Relaxed crystal structures

Mg4Al6O13 (I-43m), relaxed in r2SCAN+rVV10:
{"group": "I-43m", "cell": {"a": 8.287}, "sites": [["Mg", "8c", 0.1463, 0.1463, 0.1463], ["Al", "12d", 0.25, 0.5, 0], ["O", "2a", 0, 0, 0], ["O", "24g", 0.1296, 0.1296, 0.3838]]}

Sr4Al6O13 (I-43m), relaxed in r2SCAN+rVV10:
{"group": "I-43m", "cell": {"a": 9.042}, "sites": [["Sr", "8c", 0.1591, 0.1591, 0.1591], ["Al", "12d", 0.25, 0.5, 0], ["O", "2a", 0, 0, 0], ["O", "24g", 0.1461, 0.1461, 0.4276]]}

Cd4B6O13 (I-43m), relaxed in r2SCAN+rVV10:
{"group": "I-43m", "cell": {"a": 7.789}, "sites": [["Cd", "8c", 0.1582, 0.1582, 0.1582], ["B", "12d", 0.25, 0.5, 0], ["O", "2a", 0, 0, 0], ["O", "24g", 0.1462, 0.1462, 0.4382]]}

Cd4Al6O13 (I-43m), relaxed in r2SCAN+rVV10:
{"group": "I-43m", "cell": {"a": 8.642}, "sites": [["Cd", "8c", 0.1484, 0.1484, 0.1484], ["Al", "12d", 0.25, 0.5, 0], ["O", "2a", 0, 0, 0], ["O", "24g", 0.136, 0.136, 0.4021]]}
